Relaxed structures from a DFT study of interstitial O near the interface of SiO2 on Si3N4

They can include metastable forms and reference structures, such as a clean host or a free molecule. Learned potentials proposed many of the starting structures, and made any amorphous part.

A periodic cell (H11N81O76Si97, charge -2), relaxed in r2SCAN:
265
Lattice="11.3 0 0 0 11.3 0 0.0291 0.0511 25.4063" pbc="T T T"
O 6.289 10.132 0.117
Si 6.857 8.61 0.23
N 1.785 6.451 0.328
Si 3.2 9.725 0.284
O 10.493 10.58 0.324
O 8.994 5.89 0.362
N 10.714 7.855 0.431
Si 9.631 2.246 0.672
O 4.975 5.919 0.798
N 4.172 8.36 0.799
O 11.09 2.933 0.903
N 1.663 9.262 0.857
Si 1.158 2.001 1.042
Si 6.113 4.803 1.085
N 3.769 11.142 1.064
N 8.309 3.101 1.28
Si 3.473 3.823 1.32
Si 5.502 10.912 1.261
Si 10.003 6.61 1.405
N 6.266 1.039 1.597
O 2.554 2.531 1.668
N 5.083 3.511 1.72
N 9.257 0.866 1.815
N 6.615 7.959 1.816
Si 10.615 11.126 1.884
N 11.199 5.501 1.992
Si 1.522 6.127 1.953
Si 7.773 1.599 2.062
N 0.673 0.878 2.206
N 2.711 4.958 2.324
N 7.106 5.285 2.425
Si 5.02 8.414 2.361
Si 1.303 9.191 2.561
Si 5.517 2.154 2.715
Si 8.039 3.897 2.792
N 10.979 9.765 2.847
N 5.201 10.056 2.778
Si 7.392 6.932 2.947
N 9.147 7.122 2.881
H 10.267 9.047 2.935
Si 3.751 11.022 2.871
N 1.478 7.542 3.053
N 7.075 2.548 3.394
Si 10.978 4.626 3.455
H 3.62 6.887 3.472
N 2.379 10.186 3.494
N 4.308 1.266 3.618
N 0.874 3.433 3.734
N 9.488 3.859 3.73
N 4.4 7.493 3.678
Si 0.706 1.7 3.823
Si 2.381 4.247 3.846
H 9.73 1.903 4.104
N 10.458 1.282 4.422
Si 9.662 6.746 4.526
N 11.163 6.016 4.624
N 6.826 7.407 4.562
N 2.419 5.677 4.716
Si 1.351 6.934 4.716
N 1.964 1.151 4.879
N 3.442 3.536 4.976
Si 3.527 1.872 5.101
N 8.435 5.584 5.085
Si 1.893 10.724 5.092
H 7.418 2.475 5.192
Si 5.246 7.229 5.153
Si 9.022 4.052 5.453
N 0.33 10.425 5.658
Si 10.286 0.325 5.774
N 9.274 7.807 5.832
N 8.067 2.733 5.942
Si 7.792 6.877 5.908
Si 3.316 5.006 5.953
N 4.878 5.683 6
N 1.865 7.724 6.185
N 3.086 10.165 6.214
N 8.924 10.699 6.263
H 10.834 5.056 6.366
H 5.554 10.704 6.389
N 5.08 8.302 6.533
N 10.158 4.356 6.646
N 4.183 1.555 6.667
Si 3.367 8.549 6.783
Si 9.316 9.108 6.899
Si 4.29 11.152 6.965
N 10.748 0.888 7.286
N 2.292 5.202 7.352
Si 5.801 5.293 7.424
N 7.013 6.576 7.378
Si 0.364 10.67 7.377
Si 7.474 2.511 7.54
N 6.069 3.568 7.621
Si 1.835 6.822 7.731
N 7.715 9.182 7.741
Si 6.346 8.162 7.847
Si 7.998 10.926 7.755
N 6.805 0.894 7.894
N 10.777 9.307 7.938
N 1.633 0.241 8.136
Si 4.679 2.579 8.079
N 0.6 3.199 8.205
Si 10.262 3.83 8.235
N 3.185 7.712 8.295
Si 0.531 1.534 8.41
N 8.928 2.757 8.478
Si 1.96 4.095 8.617
N 4.224 10.864 8.678
N 4.915 5.575 8.835
N 3.28 3.136 8.857
N 0.59 6.976 8.913
Si 5.664 0.397 9.225
N 8.896 11.215 9.182
Si 0.269 8.639 9.313
Si 4.307 7.049 9.433
N 5.641 8.166 9.446
Si 2.582 11 9.452
Si 9.402 1.527 9.591
N 10.217 4.902 9.571
H 5.249 4.994 9.595
N 5.108 1.895 9.686
N 11.074 1.387 9.949
N 1.712 9.555 9.858
N 1.7 4.861 10.144
H 9.41 4.79 10.167
Si 0.244 5.783 10.198
N 6.488 10.675 10.267
Si 3.563 2.324 10.405
N 2.432 1.036 10.625
Si 8.062 11.236 10.676
Si 5.905 9.162 10.828
N 10.88 8.704 10.858
N 8.393 1.645 10.953
N 3.847 6.54 11.007
H 8.779 7.053 11.052
Si 2.909 5.071 11.341
Si 0.559 0.893 11.411
Si 1.12 9.371 11.507
N 3.657 3.528 11.685
Si 9.963 7.58 11.748
N 11.164 6.294 11.825
O 7.099 8.801 11.904
N 4.512 9.187 11.868
N 0.752 10.784 12.208
N 8.723 10.853 12.231
Si 3.723 7.697 12.289
N 2.022 8.109 12.389
Si 9.055 1.291 12.487
N 10.704 1.809 12.547
O 2.225 5.516 12.753
O 5.611 4.772 12.9
Si 1.14 6.717 12.924
Si 7.484 9.999 12.992
N 6.114 11.11 13.006
Si 4.488 3.603 13.249
N 9.607 8.202 13.307
Si 4.649 10.259 13.259
O 3.292 11.098 13.402
H 10.202 9.006 13.51
O 7.98 1.749 13.647
O 5.329 2.283 13.629
N 4.615 7.082 13.728
Si 6.47 1.202 13.945
Si 5.976 6.006 13.886
O 7.426 6.799 13.891
Si 0.122 2.126 14.046
O 1.016 3.472 14.152
O 1.096 0.908 14.339
O 3.527 3.917 14.543
O 0.776 7.016 14.486
Si 8.417 7.97 14.513
N 7.611 9.49 14.637
Si 2.136 11.034 14.558
O 1.387 9.593 14.728
N 4.902 9.556 14.838
O 10.282 2.202 15.182
Si 4.469 7.962 15.212
O 6.138 5.196 15.297
Si 2.117 3.612 15.375
O 6.399 0.562 15.457
Si 1.45 8.157 15.46
Si 6.31 10.217 15.596
O 2.986 7.761 15.776
O 2.838 0.065 15.968
O 9.082 7.735 15.971
O 2.144 2.344 16.305
O 1.508 4.808 16.379
O 5.514 7.401 16.35
Si 6.229 5.98 16.7
Si 10.466 1.907 16.756
O 10.325 5.668 16.891
O 0.756 8.236 16.913
O 0.24 0.755 17.04
Si 1.902 0.763 17.161
O 8.96 1.531 17.208
Si 9.202 6.749 17.25
O 6.235 9.932 17.202
O 7.704 6.13 17.344
Si 0.235 4.718 17.399
O 10.904 3.246 17.541
O 5.438 5.079 17.746
O 1.939 10.49 17.977
Si 1.14 9.169 18.218
O 4.82 2.723 18.376
O 2.386 1.544 18.549
Si 8.091 1.766 18.522
O 7.375 3.233 18.55
Si 5.919 10.748 18.57
O 4.484 0.132 18.713
O 6.974 0.643 18.663
Si 5.886 3.873 18.712
O 9.546 7.401 18.712
O 10.973 9.585 18.795
O 0.549 5.169 18.929
Si 3.883 1.591 19.05
O 1.918 8.159 19.273
Si 9.898 8.724 19.589
O 9.085 1.506 19.769
O 8.519 9.515 19.823
O 6.029 9.814 19.909
O 5.814 4.58 20.171
O 3.829 6.47 20.214
Si 0.709 4.894 20.505
Si 2.471 7.331 20.53
O 3.91 2.031 20.619
O 1.788 3.696 20.681
Si 7.326 9.81 20.869
Si 4.85 5.523 21.06
O 1.342 6.283 21.092
O 10.524 8.618 21.109
Si 8.95 0.938 21.266
O 10.616 4.457 21.29
Si 3.107 3.15 21.441
O 7.632 11.29 21.515
O 10.209 11.288 21.623
O 2.895 8.358 21.737
O 3.982 4.442 21.911
O 5.771 6.449 22.004
O 7.204 8.679 22.029
O 8.929 2.328 22.114
Si 10.81 9.875 22.119
O 1.098 10.181 22.314
Si 10.017 3.485 22.475
O 2.644 2.395 22.777
Si 6.779 7.354 22.872
Si 2.179 9.15 22.933
O 11.265 2.624 23.02
O 8.081 6.461 23.277
O 10.125 9.427 23.512
Si 1.407 2.884 23.657
O 9.319 4.293 23.708
O 1.444 4.566 23.741
O 1.259 8.11 23.782
O 3.665 6.516 23.994
O 3.197 9.803 24.037
Si 8.322 5.34 24.436
N 6.095 7.756 24.393
Si 2.524 5.473 24.561
H 9.518 1.798 24.715
O 1.524 1.838 24.897
O 6.902 4.758 25.019
Si 4.681 7.151 25.127
Si 9.952 9.255 25.094
O 3.356 4.22 25.175
Si 1.066 7.974 25.372
O 8.433 8.873 25.364

A periodic cell (H11N81O76Si97), relaxed in r2SCAN:
265
Lattice="11.3 0 0 0 11.3 0 0.0291 0.0511 25.4063" pbc="T T T"
O 6.311 10.136 0.132
Si 6.898 8.623 0.24
N 1.806 6.452 0.324
Si 3.234 9.717 0.301
O 10.535 10.591 0.314
O 8.959 5.946 0.39
N 10.736 7.858 0.41
Si 9.645 2.237 0.668
O 5.003 5.917 0.802
N 4.2 8.355 0.813
O 11.109 2.916 0.896
N 1.689 9.256 0.855
Si 1.181 1.993 1.046
Si 6.131 4.79 1.088
N 3.788 11.137 1.082
N 8.324 3.091 1.281
Si 3.491 3.817 1.326
Si 5.521 10.907 1.277
Si 10.019 6.624 1.403
N 6.278 1.035 1.61
O 2.572 2.526 1.684
N 5.098 3.506 1.733
N 9.272 0.855 1.815
N 6.648 7.965 1.821
Si 1.53 6.115 1.943
Si 10.633 11.119 1.878
N 11.204 5.492 1.977
Si 7.789 1.589 2.065
N 0.69 0.871 2.211
N 2.722 4.953 2.328
N 7.121 5.274 2.429
Si 5.047 8.409 2.364
Si 1.313 9.178 2.554
Si 5.531 2.147 2.726
Si 8.05 3.885 2.792
N 10.992 9.758 2.842
N 5.219 10.048 2.796
Si 7.41 6.919 2.938
N 9.166 7.117 2.888
H 10.277 9.044 2.938
Si 3.767 11.007 2.879
N 1.477 7.527 3.051
N 7.091 2.539 3.404
Si 10.986 4.602 3.436
H 3.636 6.862 3.426
N 2.39 10.167 3.496
N 4.317 1.253 3.633
N 0.883 3.415 3.728
N 9.504 3.826 3.726
N 4.407 7.468 3.661
Si 0.712 1.686 3.819
Si 2.387 4.231 3.842
H 9.729 1.86 4.081
N 10.467 1.272 4.436
Si 9.67 6.709 4.515
N 11.167 5.977 4.622
N 6.829 7.371 4.56
N 2.42 5.659 4.723
Si 1.342 6.906 4.7
N 1.959 1.128 4.892
N 3.428 3.509 4.993
Si 3.524 1.847 5.1
N 8.445 5.541 5.078
Si 5.244 7.182 5.128
Si 1.888 10.702 5.078
H 7.429 2.44 5.184
Si 9.033 4.009 5.443
N 0.323 10.399 5.657
Si 10.277 0.297 5.767
N 9.274 7.763 5.824
N 8.072 2.692 5.945
Si 7.795 6.828 5.891
Si 3.304 4.977 5.956
N 4.874 5.638 5.985
N 1.828 7.696 6.184
N 3.068 10.132 6.217
N 8.91 10.672 6.252
H 10.833 5.011 6.379
H 5.541 10.655 6.417
N 5.056 8.247 6.519
N 4.166 1.518 6.682
N 10.151 4.315 6.659
Si 3.344 8.508 6.752
Si 9.29 9.071 6.863
Si 4.269 11.115 6.965
N 10.727 0.832 7.306
N 2.264 5.169 7.368
Si 5.809 5.239 7.387
N 7.015 6.525 7.361
Si 0.358 10.623 7.365
Si 7.466 2.462 7.531
N 6.061 3.514 7.623
Si 1.798 6.795 7.724
N 7.695 9.137 7.715
Si 7.977 10.872 7.736
Si 6.335 8.105 7.805
N 6.796 0.847 7.907
N 10.746 9.269 7.922
N 1.631 0.198 8.14
Si 4.659 2.543 8.077
N 0.562 3.143 8.248
Si 10.23 3.785 8.243
N 3.143 7.702 8.284
Si 0.524 1.48 8.399
N 8.92 2.688 8.492
Si 1.926 4.052 8.617
N 4.205 10.827 8.692
N 4.901 5.518 8.785
N 3.248 3.087 8.875
N 0.56 6.94 8.945
Si 5.654 0.363 9.224
N 8.88 11.125 9.181
Si 4.287 6.995 9.349
Si 0.188 8.593 9.289
N 5.636 8.1 9.404
Si 2.583 10.945 9.44
Si 9.401 1.43 9.567
N 10.173 4.854 9.591
H 5.247 4.965 9.56
N 5.084 1.853 9.698
N 1.63 9.544 9.852
N 11.082 1.262 9.966
H 9.327 4.794 10.138
N 1.632 4.782 10.159
Si 0.198 5.731 10.215
N 6.462 10.64 10.283
Si 3.554 2.29 10.411
N 2.406 0.983 10.68
Si 8.045 11.15 10.673
Si 5.839 9.126 10.761
N 3.753 6.478 10.895
N 10.821 8.686 10.878
N 8.429 1.55 10.951
H 8.726 7.038 11.128
Si 2.875 5.01 11.301
Si 0.625 0.871 11.383
Si 1.088 9.229 11.441
N 4.327 9.233 11.608
N 3.645 3.49 11.693
Si 9.923 7.547 11.811
N 11.131 6.26 11.867
O 6.916 8.762 11.975
Si 3.642 7.695 12.076
N 0.926 10.683 12.274
N 8.606 10.755 12.27
N 1.958 8.038 12.358
Si 9.019 1.173 12.487
N 10.735 1.578 12.611
O 2.225 5.428 12.742
Si 1.144 6.617 12.947
O 5.48 4.833 13.04
Si 7.328 9.956 13.061
N 5.95 11.021 13.145
Si 4.56 10.024 13.159
Si 4.434 3.584 13.274
N 4.659 7.268 13.425
N 9.573 8.19 13.371
O 7.92 1.697 13.579
O 5.305 2.274 13.592
H 10.191 8.969 13.585
O 3.269 10.857 13.669
Si 1.663 10.681 13.808
Si 6.41 1.179 13.95
Si 5.888 6.144 13.913
O 7.38 6.86 14.007
N 4.793 8.554 14.097
Si 0.042 1.831 14.17
O 0.957 3.149 14.347
O 1.025 0.615 14.585
O 3.457 3.752 14.596
O 0.954 6.835 14.561
Si 8.38 8.034 14.602
O 1.278 9.4 14.686
N 7.516 9.54 14.749
O 10.126 1.834 15.22
O 5.851 5.518 15.408
O 6.508 0.735 15.517
Si 2.139 3.332 15.464
Si 1.514 8.042 15.513
Si 4.534 8.5 15.772
Si 6.517 10.457 15.928
O 3.062 7.892 15.998
O 9.141 7.888 16.018
O 4.906 10.06 15.993
O 2.383 1.923 16.275
O 1.511 4.433 16.526
O 5.59 7.68 16.71
Si 10.193 1.899 16.829
Si 6.23 6.184 16.828
O 10.462 5.855 16.857
O 0.767 8.219 16.929
O 8.737 1.468 17.342
O 10.483 3.387 17.333
O 7.786 6.21 17.298
Si 9.28 6.872 17.267
Si 1.72 0.908 17.406
O 0.11 0.999 17.378
Si 0.132 4.679 17.393
O 6.839 10.317 17.518
O 1.973 10.572 17.47
O 5.486 5.239 17.863
Si 1.218 9.259 18.111
O 4.793 2.839 18.354
O 7.399 3.408 18.6
O 4.534 0.196 18.701
O 2.376 1.546 18.743
Si 8.054 1.926 18.728
O 9.645 7.556 18.706
Si 5.88 3.976 18.771
O 11.11 9.739 18.756
Si 6.056 10.946 18.809
O 0.446 4.996 18.931
Si 3.949 1.668 19.102
O 6.841 0.994 19.173
O 2.112 8.405 19.19
Si 10.011 8.883 19.585
O 9.182 1.642 19.846
O 8.621 9.644 19.871
O 6.111 9.948 20.087
O 3.857 6.545 20.185
O 5.788 4.608 20.25
Si 0.73 4.937 20.514
Si 2.524 7.45 20.458
O 4.009 2.146 20.647
O 1.859 3.791 20.703
O 1.327 6.416 20.879
Si 7.46 9.882 20.989
Si 4.852 5.619 21.097
O 10.686 8.763 21.069
Si 9.059 1.035 21.35
O 10.679 4.542 21.37
Si 3.167 3.24 21.486
O 10.351 0.107 21.639
O 2.911 8.419 21.71
O 7.791 11.342 21.651
O 3.983 4.56 21.975
O 5.787 6.577 21.978
O 7.349 8.706 22.09
Si 10.915 9.981 22.149
O 8.978 2.421 22.185
O 1.194 10.271 22.382
Si 10.088 3.554 22.55
O 2.702 2.427 22.781
Si 6.836 7.384 22.895
O 0.027 2.647 23.029
Si 2.238 9.18 22.956
O 8.095 6.424 23.265
O 10.175 9.473 23.49
Si 1.465 2.903 23.675
O 1.492 4.589 23.724
O 9.415 4.338 23.802
O 1.302 8.126 23.769
O 3.704 6.534 24.001
O 3.272 9.792 24.055
N 6.14 7.763 24.409
Si 8.338 5.348 24.465
Si 2.567 5.486 24.564
H 9.53 1.789 24.711
O 1.577 1.848 24.903
O 6.921 4.741 25.023
Si 4.722 7.157 25.138
Si 9.988 9.273 25.076
O 3.379 4.22 25.181
O 8.465 8.903 25.336
Si 1.092 7.974 25.36

A periodic cell (H11N81O76Si97), relaxed in r2SCAN:
265
Lattice="11.3 0 0 0 11.3 0 0.0291 0.0511 25.4063" pbc="T T T"
O 6.304 10.135 0.136
Si 6.885 8.62 0.245
N 1.798 6.457 0.331
Si 3.223 9.719 0.303
O 10.522 10.588 0.306
O 8.963 5.934 0.389
N 10.726 7.858 0.416
Si 9.636 2.244 0.667
O 4.995 5.919 0.798
N 4.192 8.357 0.817
O 11.097 2.927 0.904
N 1.679 9.258 0.861
Si 1.168 2.002 1.044
Si 6.124 4.794 1.085
N 3.778 11.139 1.083
N 8.312 3.093 1.278
Si 3.481 3.821 1.324
Si 5.511 10.907 1.279
Si 10.01 6.622 1.411
N 6.267 1.037 1.607
O 2.562 2.53 1.677
N 5.089 3.508 1.729
N 9.264 0.858 1.809
N 6.637 7.964 1.831
Si 10.624 11.12 1.871
N 11.2 5.498 1.987
Si 1.525 6.12 1.951
Si 7.779 1.59 2.061
N 0.68 0.874 2.207
N 2.715 4.955 2.331
N 7.111 5.276 2.432
Si 5.037 8.411 2.373
Si 1.304 9.181 2.559
Si 5.521 2.15 2.723
Si 8.041 3.886 2.79
N 10.982 9.761 2.84
N 5.209 10.051 2.799
N 9.154 7.109 2.903
H 10.268 9.048 2.943
Si 3.758 11.011 2.881
Si 7.398 6.919 2.952
N 1.473 7.531 3.062
N 7.082 2.54 3.401
Si 10.979 4.605 3.443
H 3.622 6.879 3.453
N 2.382 10.17 3.5
N 4.308 1.257 3.632
N 0.876 3.415 3.733
N 9.492 3.834 3.725
N 4.402 7.476 3.68
Si 0.704 1.685 3.821
Si 2.381 4.232 3.845
H 9.716 1.847 4.077
N 10.458 1.267 4.437
Si 9.658 6.706 4.536
N 11.161 5.981 4.633
N 6.822 7.365 4.581
N 2.415 5.659 4.727
Si 1.338 6.908 4.712
N 1.952 1.127 4.896
N 3.425 3.511 4.993
Si 3.517 1.848 5.103
N 8.439 5.536 5.11
Si 1.884 10.7 5.084
H 7.398 2.447 5.187
Si 5.236 7.189 5.152
Si 9.024 3.996 5.442
N 0.316 10.392 5.657
Si 10.268 0.291 5.769
N 9.263 7.758 5.849
N 8.048 2.69 5.946
Si 7.782 6.823 5.92
Si 3.298 4.974 5.961
N 4.862 5.645 6.015
N 1.835 7.689 6.202
N 3.064 10.125 6.225
H 10.864 4.954 6.347
N 8.903 10.665 6.264
H 5.54 10.659 6.408
N 10.18 4.261 6.63
N 5.052 8.252 6.55
N 4.162 1.517 6.686
Si 3.341 8.506 6.785
Si 9.283 9.067 6.887
Si 4.27 11.112 6.963
N 10.725 0.831 7.306
N 2.26 5.158 7.369
Si 5.787 5.247 7.426
N 6.999 6.528 7.395
Si 0.352 10.62 7.363
Si 7.455 2.463 7.537
N 6.051 3.52 7.645
Si 1.802 6.784 7.734
N 7.681 9.137 7.735
Si 7.964 10.87 7.743
Si 6.318 8.108 7.845
N 6.785 0.846 7.917
N 10.747 9.272 7.936
N 1.627 0.187 8.134
Si 4.656 2.537 8.088
Si 10.238 3.767 8.225
N 0.573 3.134 8.264
N 3.145 7.679 8.316
Si 0.526 1.471 8.402
N 8.92 2.68 8.479
Si 1.934 4.05 8.627
N 4.205 10.822 8.693
N 4.888 5.523 8.837
N 3.248 3.082 8.884
N 0.555 6.941 8.937
Si 5.646 0.358 9.235
N 8.863 11.12 9.187
Si 0.21 8.597 9.294
Si 4.275 6.995 9.426
Si 2.58 10.946 9.433
N 5.61 8.117 9.457
Si 9.4 1.423 9.556
N 10.182 4.842 9.562
H 5.246 4.961 9.602
N 5.078 1.846 9.71
N 1.663 9.535 9.866
N 11.077 1.241 9.961
H 9.329 4.802 10.102
N 1.657 4.81 10.16
Si 0.196 5.728 10.192
N 6.444 10.641 10.309
Si 3.546 2.284 10.419
N 2.396 0.975 10.667
Si 8.034 11.166 10.681
Si 5.834 9.128 10.824
N 8.428 1.565 10.937
N 10.855 8.692 10.879
N 3.811 6.475 11.008
H 8.727 7.078 11.026
Si 2.872 5.008 11.346
Si 0.624 0.851 11.377
Si 1.129 9.207 11.462
N 3.634 3.471 11.714
N 11.093 6.255 11.821
Si 9.909 7.559 11.757
N 4.392 9.182 11.823
O 6.958 8.764 11.981
Si 3.709 7.631 12.276
N 0.908 10.665 12.284
N 8.622 10.784 12.274
N 1.984 7.995 12.382
Si 9.04 1.204 12.466
N 10.751 1.59 12.596
O 2.152 5.399 12.764
O 5.634 4.686 12.921
Si 1.081 6.606 12.917
Si 7.339 9.975 13.046
N 6.007 11.105 13.114
Si 4.514 10.272 13.197
Si 4.486 3.545 13.263
N 9.544 8.204 13.307
H 10.125 9.016 13.496
O 3.214 11.206 13.481
O 7.98 1.781 13.564
O 5.318 2.246 13.69
N 4.595 6.959 13.68
Si 1.679 10.745 13.804
Si 5.999 5.94 13.879
O 7.421 6.779 13.904
Si 6.503 1.218 13.977
Si 0.053 1.852 14.155
O 1.093 3.081 14.233
O 0.733 6.894 14.488
Si 8.367 7.982 14.533
O 0.881 0.544 14.644
O 3.523 3.804 14.59
N 4.587 9.328 14.629
O 1.546 9.408 14.675
N 7.481 9.472 14.702
O 10.165 2.052 15.217
Si 4.4 7.762 15.184
O 6.151 5.188 15.321
Si 2.195 3.315 15.415
Si 1.476 7.994 15.445
O 6.705 0.716 15.518
O 4.863 10.245 15.704
O 2.956 7.456 15.824
Si 6.515 10.422 15.847
O 9.126 7.833 15.951
O 2.431 1.895 16.216
O 5.552 7.432 16.306
O 1.484 4.377 16.468
Si 6.301 6.024 16.699
Si 10.212 1.964 16.826
O 10.486 5.849 16.84
O 0.784 8.269 16.872
Si 9.289 6.859 17.232
O 0.123 1.028 17.315
O 8.764 1.472 17.298
O 7.799 6.19 17.298
Si 1.73 0.919 17.361
Si 0.156 4.68 17.395
O 6.65 10.179 17.45
O 10.482 3.405 17.465
O 1.978 10.591 17.464
O 5.483 5.184 17.768
Si 1.217 9.279 18.082
O 4.775 2.816 18.348
O 7.373 3.365 18.584
O 4.478 0.178 18.713
O 2.35 1.583 18.705
Si 8.038 1.884 18.675
Si 5.863 3.958 18.735
O 9.647 7.572 18.658
O 11.101 9.75 18.726
Si 5.986 10.886 18.764
O 0.529 5.061 18.907
O 6.837 0.909 19.042
Si 3.916 1.662 19.097
O 2.087 8.408 19.172
Si 10 8.894 19.553
O 9.143 1.607 19.816
O 8.598 9.639 19.838
O 6.08 9.918 20.063
O 5.773 4.642 20.19
O 3.845 6.568 20.177
Si 0.738 4.96 20.503
Si 2.51 7.471 20.45
O 3.981 2.138 20.642
O 1.853 3.803 20.705
O 1.324 6.434 20.901
O 10.664 8.772 21.044
Si 7.435 9.877 20.957
Si 4.847 5.633 21.071
Si 9.029 1.03 21.328
O 10.671 4.55 21.331
Si 3.16 3.247 21.483
O 7.751 0.045 21.613
O 10.313 0.101 21.641
O 2.894 8.445 21.7
O 3.996 4.562 21.95
O 5.787 6.575 21.966
O 8.968 2.428 22.147
O 7.335 8.712 22.073
Si 10.887 9.976 22.142
O 1.163 10.272 22.385
Si 10.077 3.563 22.516
O 2.698 2.447 22.787
Si 6.825 7.392 22.889
O 11.318 2.663 23.004
Si 2.218 9.188 22.956
O 8.089 6.443 23.269
O 10.153 9.456 23.484
Si 1.449 2.917 23.667
O 1.477 4.603 23.723
O 9.399 4.345 23.769
O 1.292 8.128 23.773
O 3.691 6.539 24
O 3.253 9.798 24.057
N 6.127 7.769 24.405
Si 8.335 5.354 24.458
Si 2.553 5.494 24.566
H 9.53 1.801 24.707
O 1.55 1.861 24.896
O 6.917 4.749 25.021
Si 4.711 7.16 25.137
Si 9.974 9.267 25.074
O 3.365 4.226 25.18
O 8.453 8.896 25.344
Si 1.081 7.977 25.365
